Relaxed structures from a DFT study of the aqueous cleavage of the Ge-H bond of GeH(GeH3)2-H (a cluster model of germanium) by F⁻ with NH4⁺; 3 further explicit waters, its parts already together

They can include metastable forms and fragments. Learned potentials proposed many of the starting structures.

The reactants' complex (1 F, 3 Ge, 18 H, 1 N and 3 O atoms, singlet), relaxed in B3LYP-D4 in a continuum of water:
26
pbc="F F F"
Ge -2.286 1.226 1.374
Ge -0.678 1.818 -0.36
Ge -1.38 0.895 -2.504
H 0.726 1.292 0.008
F 2.134 -1.723 -0.662
N -0.301 -2.021 0.221
O 2.739 -0.372 1.475
O 2.369 0.126 -2.487
O 0.408 -0.984 2.79
H -1.702 1.439 2.788
H -2.706 -0.252 1.248
H -3.553 2.097 1.242
H -0.582 3.357 -0.463
H -2.838 1.304 -2.801
H -1.316 -0.646 -2.471
H -0.495 1.392 -3.666
H 0.67 -1.94 -0.216
H -0.241 -1.651 1.194
H -0.606 -2.999 0.24
H -0.978 -1.471 -0.317
H 2.713 0.56 1.211
H 2.553 -0.879 0.634
H 1.851 0.87 -2.148
H 2.27 -0.581 -1.794
H 1.267 -0.688 2.395
H -0.036 -0.168 3.069

The products' complex (1 F, 3 Ge, 18 H, 1 N and 3 O atoms, singlet), relaxed in B3LYP-D4 in a continuum of water:
26
pbc="F F F"
Ge -1.796 1.354 -0.228
Ge -0.316 -0.342 -1.154
Ge -1.332 -2.079 -2.519
H 2.096 -2.26 1.17
F -1.382 -1.61 0.583
N -0.101 -0.682 2.607
O 0.713 0.687 -2.403
O 1.74 2.536 -0.727
O 1.647 1.441 1.804
H -3.267 0.899 -0.339
H -1.499 1.633 1.26
H -1.657 2.691 -0.996
H 0.91 -0.754 -0.325
H -1.038 -1.863 -4.022
H -0.801 -3.474 -2.126
H -2.863 -2.08 -2.33
H -0.653 -1.095 1.772
H -0.751 -0.291 3.296
H 0.539 0.073 2.277
H 0.452 -1.416 3.059
H 0.145 1.087 -3.079
H 2.472 -2.704 1.661
H 1.133 3.291 -0.736
H 1.37 1.905 -1.405
H 1.667 1.804 0.883
H 2.572 1.248 2.016
